Relaxed structures from a DFT study of these cases:
- trichloro(cyclopentadienyl)hafnium adsorbed on a full inhibitor layer of (dimethylamino)trimethylsilane (bound by SiMe3(NMe2) + H* → SiC3H9* + C2H7N; 2.8 per nm²) on amorphous SiO2 with 4.1 OH per nm²
- the reaction O-[C3H9Si]* + HfCpCl3 → O-Hf(C5H5)Cl2* + [C3H9Si]Cl (HfCpCl3 = trichloro(cyclopentadienyl)hafnium) at a full inhibitor layer of (dimethylamino)trimethylsilane (bound by SiMe3(NMe2) + H* → SiC3H9* + C2H7N; 2.8 per nm²) on amorphous SiO2 with 4.1 OH per nm²
- the reaction O-H* + HfCpCl3 → O-Hf(C5H5)Cl2* + HCl (HfCpCl3 = trichloro(cyclopentadienyl)hafnium) at a full inhibitor layer of (dimethylamino)trimethylsilane (bound by SiMe3(NMe2) + H* → SiC3H9* + C2H7N; 2.8 per nm²) on amorphous SiO2 with 4.1 OH per nm²
- the reaction O-H* + HfCpCl3 → O-HfCl3* + CpH (HfCpCl3 = trichloro(cyclopentadienyl)hafnium) at a full inhibitor layer of (dimethylamino)trimethylsilane (bound by SiMe3(NMe2) + H* → SiC3H9* + C2H7N; 2.8 per nm²) on amorphous SiO2 with 4.1 OH per nm²
- trichloro(cyclopentadienyl)hafnium adsorbed on a full inhibitor layer of (dimethylamino)trimethylsilane (bound by SiMe3(NMe2) + H* → SiC3H9* + C2H7N; 2.8 per nm²), less one molecule per cell, on amorphous SiO2 with 4.1 OH per nm²
- the reaction O-H* + HfCpCl3 → O-Hf(C5H5)Cl2* + HCl (HfCpCl3 = trichloro(cyclopentadienyl)hafnium) at a full inhibitor layer of (dimethylamino)trimethylsilane (bound by SiMe3(NMe2) + H* → SiC3H9* + C2H7N; 2.8 per nm²), less one molecule per cell, on amorphous SiO2 with 4.1 OH per nm²
- the reaction O-H* + HfCpCl3 → O-HfCl3* + CpH (HfCpCl3 = trichloro(cyclopentadienyl)hafnium) at a full inhibitor layer of (dimethylamino)trimethylsilane (bound by SiMe3(NMe2) + H* → SiC3H9* + C2H7N; 2.8 per nm²), less one molecule per cell, on amorphous SiO2 with 4.1 OH per nm²
- the reaction O-[C3H9Si]* + HfCpCl3 → O-Hf(C5H5)Cl2* + [C3H9Si]Cl (HfCpCl3 = trichloro(cyclopentadienyl)hafnium) at a full inhibitor layer of (dimethylamino)trimethylsilane (bound by SiMe3(NMe2) + H* → SiC3H9* + C2H7N; 2.8 per nm²), less one molecule per cell, on amorphous SiO2 with 4.1 OH per nm²

They can include metastable forms and reference structures, such as a clean host or a free molecule. Learned potentials proposed many of the starting structures, and made any amorphous part.

A slab (C17Cl3H49HfO60Si33), relaxed in r2SCAN+rVV10 with the first 34 atoms held:
163
Lattice="12.0481 0 0 -0.1842 12.0409 0 0 0 32.5" pbc="T T F"
H 6.495 8.504 6
H 1.397 2.37 6.221
H 5.891 4.253 6.189
H 11.44 11.547 6.236
O 0.269 11.591 6.618
O 0.771 2.226 6.933
O 8.161 3.645 7.092
H 10.633 4.226 7.212
Si 6.606 3.958 7.436
Si 6.571 8.685 7.449
Si 0.771 0.764 7.654
O 7.192 10.182 7.744
H 2.94 4.14 7.884
Si 9.444 3.98 8.027
O 5.941 2.668 8.148
O 7.549 7.546 8.092
O 5.076 8.57 8.086
O 2.237 0.405 8.21
O 6.488 5.182 8.481
O 9.145 0.083 8.704
O 11.695 0.874 8.784
O 9.067 5.368 8.81
O 3.884 10.753 8.875
O 9.703 2.679 8.951
Si 7.654 6.183 8.968
Si 7.948 10.878 9.001
Si 3.326 0.06 9.347
Si 10.2 1.178 9.301
Si 4.285 9.267 9.312
O 8.806 9.659 9.647
O 2.968 8.441 9.835
O 6.863 11.426 10.101
O 5.329 9.28 10.562
O 2.308 11.819 10.685
Si 3.022 4.323 9.329
O 3.04 5.914 9.487
Si 5.354 2.513 9.646
O 4.471 1.161 9.663
O 4.375 3.738 9.996
O 1.787 3.662 10.141
O 7.402 6.407 10.573
Si 2.845 7.037 10.606
O 6.593 2.624 10.686
O 10.34 1.107 10.907
Si 9.22 9.474 11.209
O 1.4 6.785 11.319
O 10.682 10.086 11.434
O 11.752 3.302 11.559
O 4.122 7.056 11.622
Si 1.323 3.37 11.664
Si 7.129 11.464 11.709
O 9.074 3.183 11.804
O 9.062 7.965 11.753
Si 7.612 2.444 11.917
Si 10.497 2.362 11.923
Si 4.977 8.422 11.924
Si 7.711 7.089 12.025
Si 1.985 0.35 12.101
O 7.923 0.869 12.056
O 8.212 10.358 12.093
O 2.003 1.98 12.165
O 0.264 11.984 12.301
O 6.443 8.014 12.457
O 1.736 4.605 12.665
Si 11.377 10.75 12.734
Si 1.192 6.146 12.812
O 3.976 9.327 12.813
O 5.927 11.191 12.753
O 0.308 9.551 13.209
O 2.703 11.665 13.227
O 6.991 2.901 13.326
O 7.962 6.116 13.299
O 10.749 1.897 13.44
O 11.787 6.06 13.549
H 4.481 2.474 13.618
H 9.334 3.939 13.718
O 1.91 7.298 13.725
O 10.279 11.371 13.784
Si 3.363 10.345 13.906
Si 1.128 8.644 14.264
Si 5.952 11.314 14.391
Si 10.173 0.799 14.491
H 3.025 2.932 14.469
C 3.952 2.366 14.566
O 9.171 4.207 14.63
O 6.212 0.813 14.749
H 3.704 1.318 14.7
Si 7.211 2.071 14.722
O 8.666 1.342 14.804
Si 8.589 5.726 14.762
O 2.286 9.587 14.84
H 4.511 5.186 14.864
O 4.511 10.824 14.912
H 0.972 2.532 15.024
Si 11.427 6.636 15.062
O 9.828 6.73 15.098
H 6.195 8.698 15.071
Cl 5.372 7.712 15.232
O 7.089 10.462 15.153
O -0.013 8.138 15.281
H 1.657 11.833 15.677
O 10.898 0.756 15.907
O 6.576 3.006 15.879
C 4.325 4.856 15.891
Si 4.879 3.097 16.006
H 3.238 4.851 16.025
C 0.767 2.726 16.081
H 0.004 3.502 16.123
O 7.684 5.774 16.102
H 9.852 10.147 16.089
H 2.811 7.114 16.195
O 0.06 5.803 16.267
H 1.674 3.126 16.528
H 9.16 8.571 16.474
H 4.746 5.576 16.578
H 8.987 2.961 16.737
C 1.238 11.842 16.683
Si 0.162 1.149 16.841
C 9.197 9.614 16.783
Si 7.543 10.437 16.794
H 0.802 10.858 16.872
H 8.791 0.63 17.189
C 2.408 7.359 17.176
H 2.205 8.431 17.192
H 7.027 0.717 17.355
H 4.667 1.119 17.442
H 2.068 11.978 17.38
C 7.907 0.095 17.525
H 5.217 10.195 17.511
C 4.43 2.18 17.567
H 10.679 4.812 17.574
Si 0.893 6.378 17.627
H 5.988 8.618 17.634
C 8.991 3.387 17.725
H 3.357 2.25 17.759
C 6.148 9.683 17.774
H 9.647 9.655 17.777
H 3.203 7.16 17.9
Hf 7.698 5.436 18.036
H 11.567 8.38 17.98
C 9.897 4.374 18.174
H 2.27 4.408 18.251
H 4.945 2.557 18.45
C 11.659 1.248 18.613
C 11.823 7.509 18.588
H 7.814 11.997 18.607
H 7.258 2.43 18.738
C 1.387 4.905 18.656
H 10.885 1.993 18.791
C 8.093 3.11 18.779
H 0.598 4.162 18.778
H 6.338 9.855 18.836
H 11.27 0.274 18.927
H 10.89 7.061 18.924
Cl 5.539 5.254 18.984
Cl 8.245 7.475 19.061
H 0.463 1.481 19.258
C 9.58 4.678 19.522
H 0.312 7.87 19.47
H 1.662 5.268 19.651
C 8.464 3.904 19.892
H 10.077 5.404 20.144
H 7.945 3.947 20.837

A slab (C17Cl2H48HfO60Si33), relaxed in r2SCAN+rVV10 with the first 34 atoms held:
161
Lattice="12.0481 0 0 -0.1842 12.0409 0 0 0 32.5" pbc="T T F"
H 6.495 8.504 6
H 1.397 2.37 6.221
H 5.891 4.253 6.189
H 11.44 11.547 6.236
O 0.269 11.591 6.618
O 0.771 2.226 6.933
O 8.161 3.645 7.092
H 10.633 4.226 7.212
Si 6.606 3.958 7.436
Si 6.571 8.685 7.449
Si 0.771 0.764 7.654
O 7.192 10.182 7.744
H 2.94 4.14 7.884
Si 9.444 3.98 8.027
O 5.941 2.668 8.148
O 7.549 7.546 8.092
O 5.076 8.57 8.086
O 2.237 0.405 8.21
O 6.488 5.182 8.481
O 9.145 0.083 8.704
O 11.695 0.874 8.784
O 9.067 5.368 8.81
O 3.884 10.753 8.875
O 9.703 2.679 8.951
Si 7.654 6.183 8.968
Si 7.948 10.878 9.001
Si 3.326 0.06 9.347
Si 10.2 1.178 9.301
Si 4.285 9.267 9.312
O 8.806 9.659 9.647
O 2.968 8.441 9.835
O 6.863 11.426 10.101
O 5.329 9.28 10.562
O 2.308 11.819 10.685
Si 3.016 4.319 9.33
O 3.022 5.911 9.482
Si 5.353 2.513 9.647
O 4.469 1.163 9.661
O 4.374 3.74 9.995
O 1.784 3.652 10.143
O 7.394 6.419 10.573
Si 2.838 7.035 10.6
O 6.589 2.621 10.692
O 10.35 1.103 10.906
Si 9.205 9.485 11.217
O 1.396 6.792 11.321
O 10.667 10.098 11.448
O 11.759 3.29 11.588
O 4.119 7.048 11.608
Si 1.33 3.366 11.671
Si 7.118 11.48 11.702
O 9.081 3.189 11.777
O 9.043 7.976 11.762
Si 7.624 2.446 11.911
Si 10.494 2.354 11.927
Si 4.977 8.411 11.921
Si 7.702 7.089 12.033
Si 1.997 0.348 12.107
O 7.943 0.872 12.055
O 8.179 10.356 12.093
O 2.016 1.978 12.171
O 0.277 11.982 12.326
O 6.411 7.97 12.51
O 1.749 4.612 12.658
Si 11.375 10.752 12.747
O 5.868 11.252 12.69
Si 1.203 6.151 12.815
O 3.992 9.29 12.849
O 0.311 9.548 13.205
O 2.738 11.671 13.223
O 7.03 2.906 13.329
O 7.98 6.105 13.292
O 10.698 1.885 13.447
H 4.491 2.705 13.508
O 11.809 6.059 13.569
H 9.351 3.939 13.703
O 1.924 7.307 13.724
O 10.276 11.363 13.796
Si 3.383 10.347 13.911
Si 1.139 8.653 14.263
Si 5.958 11.333 14.332
H 3.054 3.165 14.393
Si 10.151 0.783 14.511
C 3.984 2.601 14.468
H 3.738 1.552 14.615
O 9.233 4.224 14.617
H 5.04 5.421 14.647
O 6.162 0.836 14.717
Si 7.201 2.058 14.723
Si 8.627 5.73 14.748
O 2.294 9.6 14.84
O 8.644 1.312 14.861
H 0.953 2.56 14.9
O 4.549 10.796 14.908
O 7.179 10.515 14.953
Si 11.45 6.645 15.078
O 9.851 6.746 15.098
O 0.01 8.147 15.291
C 4.63 5.157 15.629
H 3.546 5.285 15.561
H 1.702 11.951 15.567
O 10.908 0.755 15.913
C 0.698 2.801 15.937
O 6.605 3.036 15.861
Si 4.933 3.341 15.888
H 11.912 3.501 15.909
O 7.701 5.792 16.074
H 2.864 7.194 16.195
H 9.82 10.358 16.155
O 0.076 5.825 16.294
H 6.321 7.912 16.347
H 9.413 8.653 16.337
H 1.55 3.317 16.376
H 5.006 5.863 16.361
H 9.073 3.008 16.639
Si 7.422 10.116 16.568
C 1.323 11.967 16.589
H 5.159 9.193 16.689
C 9.208 9.651 16.717
Si 0.198 1.223 16.772
H 0.939 10.971 16.822
C 6.15 8.811 16.945
H 2.358 0.118 17.248
C 2.435 7.418 17.17
H 2.196 8.482 17.194
H 4.575 1.449 17.345
H 8.024 0.369 17.389
C 4.331 2.512 17.446
H 3.247 2.577 17.546
H 6.109 12.036 17.483
C 9.012 3.372 17.649
Si 0.949 6.391 17.63
C 7.113 11.627 17.618
H 10.735 4.764 17.718
H 9.523 9.69 17.761
H 3.223 7.239 17.908
Hf 7.739 5.436 18.009
H 6.14 8.528 17.998
H 11.461 8.272 18.094
C 9.901 4.307 18.227
H 2.392 4.445 18.152
H 4.779 2.888 18.364
H 7.191 2.389 18.464
C 11.775 1.326 18.567
C 8.032 3.048 18.614
C 1.512 4.906 18.601
H 0.744 4.141 18.725
C 11.895 7.457 18.678
H 7.226 11.37 18.676
H 10.972 2.032 18.773
H 11.45 0.338 18.904
Cl 5.563 5.403 18.927
Cl 8.43 7.431 19.039
H 0.593 1.608 19.172
H 11.075 6.919 19.15
H 0.453 7.905 19.471
C 9.49 4.531 19.567
H 1.812 5.247 19.597
C 8.336 3.759 19.802
H 9.951 5.208 20.268
H 7.753 3.749 20.71

A slab (C17Cl3H49HfO60Si33), relaxed in r2SCAN+rVV10 with the first 34 atoms held:
163
Lattice="12.0481 0 0 -0.1842 12.0409 0 0 0 32.5" pbc="T T F"
H 6.495 8.504 6
H 1.397 2.37 6.221
H 5.891 4.253 6.189
H 11.44 11.547 6.236
O 0.269 11.591 6.618
O 0.771 2.226 6.933
O 8.161 3.645 7.092
H 10.633 4.226 7.212
Si 6.606 3.958 7.436
Si 6.571 8.685 7.449
Si 0.771 0.764 7.654
O 7.192 10.182 7.744
H 2.94 4.14 7.884
Si 9.444 3.98 8.027
O 5.941 2.668 8.148
O 7.549 7.546 8.092
O 5.076 8.57 8.086
O 2.237 0.405 8.21
O 6.488 5.182 8.481
O 9.145 0.083 8.704
O 11.695 0.874 8.784
O 9.067 5.368 8.81
O 3.884 10.753 8.875
O 9.703 2.679 8.951
Si 7.654 6.183 8.968
Si 7.948 10.878 9.001
Si 3.326 0.06 9.347
Si 10.2 1.178 9.301
Si 4.285 9.267 9.312
O 8.806 9.659 9.647
O 2.968 8.441 9.835
O 6.863 11.426 10.101
O 5.329 9.28 10.562
O 2.308 11.819 10.685
Si 3.015 4.299 9.321
O 3.008 5.893 9.465
Si 5.348 2.515 9.64
O 4.465 1.163 9.662
O 4.376 3.745 9.995
O 1.797 3.572 10.104
O 7.372 6.38 10.574
Si 2.843 7.023 10.575
O 6.584 2.625 10.671
O 10.369 1.115 10.91
Si 9.231 9.485 11.207
O 1.396 6.774 11.284
O 10.689 10.078 11.514
O 9.086 3.21 11.646
Si 1.364 3.323 11.646
O 11.793 3.297 11.593
O 4.123 7.035 11.587
O 9.056 7.953 11.637
Si 7.137 11.478 11.712
Si 10.485 2.405 11.902
Si 7.647 2.488 11.863
Si 4.98 8.396 11.916
Si 7.723 7.093 11.999
Si 1.985 0.301 12.121
O 7.896 0.899 12.069
O 8.229 10.381 12.087
O 2.007 1.93 12.189
O 0.282 11.905 12.396
O 6.422 7.962 12.483
O 1.886 4.582 12.565
Si 1.276 6.091 12.762
O 5.949 11.149 12.765
O 3.993 9.247 12.876
Si 11.329 10.728 12.851
O 2.722 11.608 13.232
O 7.095 3.018 13.276
O 8.081 6.189 13.312
O 10.637 1.948 13.434
O 0.142 9.491 13.449
H 4.348 3.027 13.475
O 11.93 5.848 13.549
O 1.938 7.287 13.666
Si 3.342 10.281 13.933
O 10.248 11.419 13.882
H 5.962 5.491 14.26
Si 1.091 8.531 14.338
O 8.791 8.369 14.41
Si 5.89 11.416 14.378
Si 10.105 0.873 14.518
O 6.036 0.964 14.535
C 3.972 2.917 14.495
H 3.009 3.433 14.528
H 4.244 5.734 14.497
Si 7.154 2.12 14.631
H 3.799 1.864 14.692
Si 8.611 6.791 14.751
O 8.575 1.357 14.859
O 2.255 9.522 14.874
O 4.5 10.792 14.918
C 5.177 5.505 15.019
Si 11.582 6.266 15.101
H 8.968 8.968 15.143
H 1.751 0.929 15.236
O 10.001 6.063 15.164
O 0.072 7.799 15.36
O 7.03 10.819 15.355
Si 5.073 3.782 15.718
H 5.394 6.303 15.722
O 6.635 3.115 15.784
O 10.862 0.999 15.916
H 1.484 2.456 16.072
O 7.732 6.531 16.097
C 1.571 1.377 16.217
H 3.113 6.093 16.172
H 11.758 10.303 16.241
O 0.209 5.4 16.287
H 2.554 7.66 16.745
H 2.457 1.179 16.824
H 6.748 8.485 16.763
Si 0.046 0.636 16.957
C 2.705 6.616 17.032
Si 6.871 10.894 17.021
H 7.886 3.911 17.137
C 0.083 10.835 17.119
H 9.407 3.112 17.232
H 1.141 10.585 17.23
H 4.541 11.801 17.226
H 5.929 1.052 17.329
H 9.336 11.115 17.257
C 4.437 3.493 17.443
Cl 9.652 8.512 17.388
H 3.931 2.528 17.48
C 6.38 9.16 17.547
C 5.717 0.016 17.6
Si 1.111 5.88 17.626
H 5.298 9.018 17.584
H 8.67 0.563 17.653
H 10.185 5.499 17.675
C 8.455 11.517 17.75
C 8.729 3.751 17.822
H 3.738 4.256 17.773
H 3.465 6.602 17.816
Hf 7.983 6.896 18.026
H 11.597 10.438 17.982
H 1.587 3.471 18.16
H 5.257 3.471 18.161
H 0.239 8.141 18.16
C 9.458 4.975 18.295
H 11.326 2.404 18.517
C 11.628 1.36 18.606
H 6.769 8.962 18.555
C 1.308 4.374 18.7
C 0.333 7.194 18.689
H 5.504 12.003 18.694
Cl 5.931 5.988 18.757
H 8.52 11.256 18.81
H 10.797 0.801 19.042
H 7.67 2.219 19.105
C 8.302 3.096 19.075
H 11.412 6.964 19.128
H 0.372 4.175 19.227
H 0.416 1.319 19.307
H 2.073 4.561 19.459
H 1.033 7.347 19.519
C 9.513 4.912 19.675
C 8.756 3.79 20.148
H 10.056 5.593 20.315
Cl 8.35 7.772 20.285
H 8.581 3.561 21.189

A slab (C12Cl3H43HfO60Si33), relaxed in r2SCAN+rVV10 with the first 34 atoms held:
152
Lattice="12.0481 0 0 -0.1842 12.0409 0 0 0 32.5" pbc="T T F"
H 6.495 8.504 6
H 1.397 2.37 6.221
H 5.891 4.253 6.189
H 11.44 11.547 6.236
O 0.269 11.591 6.618
O 0.771 2.226 6.933
O 8.161 3.645 7.092
H 10.633 4.226 7.212
Si 6.606 3.958 7.436
Si 6.571 8.685 7.449
Si 0.771 0.764 7.654
O 7.192 10.182 7.744
H 2.94 4.14 7.884
Si 9.444 3.98 8.027
O 5.941 2.668 8.148
O 7.549 7.546 8.092
O 5.076 8.57 8.086
O 2.237 0.405 8.21
O 6.488 5.182 8.481
O 9.145 0.083 8.704
O 11.695 0.874 8.784
O 9.067 5.368 8.81
O 3.884 10.753 8.875
O 9.703 2.679 8.951
Si 7.654 6.183 8.968
Si 7.948 10.878 9.001
Si 3.326 0.06 9.347
Si 10.2 1.178 9.301
Si 4.285 9.267 9.312
O 8.806 9.659 9.647
O 2.968 8.441 9.835
O 6.863 11.426 10.101
O 5.329 9.28 10.562
O 2.308 11.819 10.685
Si 3.035 4.297 9.324
O 3.085 5.894 9.443
O 4.476 1.154 9.66
Si 5.364 2.502 9.65
O 4.388 3.727 10.005
O 1.807 3.61 10.129
O 7.349 6.411 10.549
Si 2.874 7.014 10.555
O 6.585 2.599 10.713
O 10.36 1.112 10.909
O 1.418 6.744 11.219
Si 9.199 9.479 11.212
O 10.651 10.095 11.471
O 11.791 3.263 11.601
O 4.134 7.043 11.589
O 9.081 3.183 11.727
Si 1.361 3.324 11.663
O 9.052 7.955 11.69
Si 7.108 11.468 11.719
Si 7.651 2.435 11.907
Si 10.49 2.371 11.938
Si 4.987 8.401 11.924
Si 7.717 7.071 11.981
Si 1.971 0.31 12.112
O 7.949 0.854 12.065
O 8.149 10.317 12.101
O 2.036 1.939 12.198
O 0.254 11.939 12.333
O 6.432 7.961 12.5
O 1.841 4.581 12.605
Si 1.227 6.099 12.699
Si 11.341 10.729 12.788
O 5.891 11.263 12.772
O 4.024 9.256 12.904
O 8.056 6.049 13.186
O 2.671 11.591 13.227
O 11.795 5.956 13.329
O 0.207 9.503 13.317
O 7.071 2.869 13.351
H 5.68 4.962 13.415
O 10.672 1.898 13.464
O 1.899 7.26 13.635
O 10.248 11.362 13.825
Si 3.307 10.282 13.938
H 4.031 5.221 13.968
C 5.078 5.22 14.284
Si 1.061 8.526 14.28
H 4.002 2.26 14.379
Si 5.864 11.359 14.415
Si 10.189 0.788 14.543
H 5.344 6.227 14.603
H 7.698 8.713 14.592
Si 7.249 2.022 14.73
Si 8.435 6.493 14.73
O 6.134 0.875 14.803
O 8.403 8.103 14.837
O 8.662 1.271 14.92
Si 11.519 6.288 14.918
O 2.229 9.489 14.858
O 4.424 10.849 14.933
O 9.956 6.11 15.104
O -0.039 7.829 15.235
O 6.959 10.465 15.185
C 3.928 2.697 15.377
H 2.959 3.204 15.429
Si 5.226 3.978 15.652
O 6.77 3.159 15.835
O 7.561 5.686 15.81
O 11.015 0.791 15.895
O 0.339 5.365 15.912
H 2.033 0.418 16.02
H 3.945 1.889 16.107
H 2.898 6.902 16.313
H 11.307 9.977 16.267
H 6.269 7.69 16.514
H 4.802 8.695 16.573
H 1.507 1.974 16.658
Si 6.818 10.093 16.848
C 1.567 0.91 16.879
Cl 9.949 3.6 16.992
C 5.797 8.546 16.998
H 9.081 9.122 17.005
H 1.868 8.056 17.15
H 0.821 10.085 17.082
C 11.824 10.4 17.128
Si 11.921 0.222 17.163
H 4.058 5.363 17.154
C 2.296 7.054 17.212
C 4.967 4.78 17.318
Hf 7.839 4.46 17.354
Si 0.927 5.795 17.425
H 9.075 10.857 17.354
H 4.937 11.654 17.366
C 8.535 9.92 17.505
H 6.686 0.4 17.628
H 2.227 0.777 17.74
H 2.319 3.735 17.694
H 5.658 5.548 17.695
C 5.959 11.498 17.716
H 11.124 7.373 17.922
H 11.376 9.951 18.016
H 4.767 4.065 18.114
H 2.968 7.052 18.074
H 5.675 8.293 18.055
C 1.538 4.25 18.254
H 0.716 3.547 18.405
C 11.643 6.574 18.457
H 8.519 9.713 18.578
H 10.117 0.509 18.834
C 11.166 0.804 18.758
H 10.898 5.852 18.79
H 5.91 11.265 18.784
H 11.207 1.886 18.88
Cl 7.076 2.842 18.946
Cl 8.091 6.216 18.899
H 1.947 4.5 19.237
H 0.046 7.022 19.348
H 11.696 0.347 19.598

A slab (C12H44O60Si33), relaxed in r2SCAN+rVV10 with the first 34 atoms held:
149
Lattice="12.0481 0 0 -0.1842 12.0409 0 0 0 27.5" pbc="T T F"
H 6.495 8.504 6
H 1.397 2.37 6.221
H 5.891 4.253 6.189
H 11.44 11.547 6.235
O 0.269 11.591 6.618
O 0.771 2.226 6.933
O 8.161 3.645 7.092
H 10.633 4.226 7.212
Si 6.606 3.958 7.436
Si 6.571 8.685 7.449
Si 0.771 0.764 7.654
O 7.192 10.182 7.743
H 2.94 4.14 7.884
Si 9.444 3.98 8.027
O 5.941 2.668 8.148
O 7.549 7.546 8.092
O 5.076 8.57 8.086
O 2.237 0.405 8.21
O 6.488 5.182 8.481
O 9.145 0.083 8.704
O 11.695 0.874 8.784
O 9.067 5.368 8.81
O 3.884 10.753 8.875
O 9.703 2.679 8.951
Si 7.654 6.183 8.968
Si 7.948 10.878 9
Si 3.326 0.06 9.347
Si 10.2 1.178 9.301
Si 4.285 9.267 9.312
O 8.806 9.659 9.647
O 2.968 8.441 9.835
O 6.863 11.426 10.101
O 5.329 9.28 10.562
O 2.308 11.819 10.685
Si 3.023 4.308 9.327
O 3.074 5.902 9.462
O 4.474 1.156 9.657
Si 5.362 2.506 9.664
O 4.374 3.729 9.994
O 1.787 3.651 10.144
O 7.291 6.463 10.513
Si 2.877 7.025 10.573
O 6.516 2.599 10.808
O 10.332 1.097 10.902
Si 9.194 9.451 11.21
O 1.426 6.79 11.255
O 11.707 3.303 11.524
O 10.673 10 11.465
O 4.129 7.058 11.613
O 9.016 3.154 11.735
Si 1.273 3.349 11.651
O 9.01 7.938 11.727
Si 7.11 11.451 11.723
Si 10.442 2.374 11.907
Si 4.975 8.423 11.936
Si 7.595 2.415 12.003
Si 7.66 7.064 11.96
Si 1.951 0.326 12.096
O 7.922 0.838 12.094
O 8.188 10.334 12.098
O 1.942 1.957 12.183
O 0.255 11.879 12.264
O 6.411 7.961 12.523
O 1.676 4.591 12.649
Si 1.171 6.142 12.718
Si 11.398 10.649 12.749
O 5.912 11.203 12.79
O 3.986 9.294 12.883
O 7.954 5.891 13.014
O 2.647 11.641 13.242
O 11.689 6.194 13.257
O 0.293 9.432 13.255
O 10.756 1.842 13.387
O 7.11 2.781 13.511
O 1.914 7.203 13.723
O 10.363 11.275 13.846
Si 3.306 10.333 13.93
Si 1.123 8.524 14.299
O 9.44 4.165 14.384
Si 8.631 5.579 14.448
Si 5.921 11.228 14.441
Si 10.348 0.738 14.486
H 4.074 3.186 14.829
H 5.172 4.571 14.807
Si 11.273 6.564 14.801
O 9.681 6.783 14.805
O 6.325 0.702 14.91
O 8.838 1.126 14.944
Si 7.41 1.89 14.859
H 10.244 4.1 14.915
O 2.25 9.521 14.876
O 4.42 10.883 14.932
H 5.623 7.304 14.956
O 6.884 10.156 15.159
O 0.003 7.913 15.306
C 4.55 3.948 15.452
O 7.517 5.512 15.612
H 4.268 8.229 15.636
O 11.326 0.878 15.754
O 11.703 5.34 15.759
C 5.26 7.828 15.841
H 3.764 4.593 15.853
H 7.432 4.597 15.929
O 7.086 2.823 16.15
H 10.851 9.844 16.346
H 8.767 8.201 16.411
Si 6.453 9.132 16.431
H 5.156 7.075 16.628
H 2.057 3.605 16.662
H 1.534 11.195 16.696
H 4.461 0.966 16.769
H 0.535 2.736 16.758
Si 5.571 3.191 16.816
H 9.396 10.679 16.873
H 2.165 6.616 17.072
C 7.972 8.33 17.141
C 10.45 10.512 17.11
Si 11.537 0.086 17.203
C 1.141 3.499 17.247
Si 0.219 5.105 17.312
H 1.871 0.758 17.412
C 4.774 1.677 17.534
H 7.703 7.336 17.505
H 4.712 10.58 17.506
C 1.127 11.865 17.457
H 6.407 5.306 17.84
C 1.357 6.495 17.799
C 5.672 10.148 17.789
H 0.835 7.451 17.878
H 8.363 8.907 17.979
H 3.889 1.977 18.102
H 10.073 4.254 18.078
H 10.494 9.984 18.065
H 6.337 10.96 18.095
H 5.444 1.16 18.224
H 1.415 3.14 18.242
C 5.918 4.398 18.191
H 9.73 1.361 18.285
C 10.761 5.038 18.404
H 10.221 5.988 18.367
H 1.318 11.407 18.432
C 10.765 1.124 18.546
H 11.29 2.064 18.715
H 4.978 4.687 18.669
H 5.513 9.513 18.666
H 1.816 6.279 18.768
H 6.55 3.943 18.957
H 11.018 4.841 19.448
H 10.749 0.576 19.491
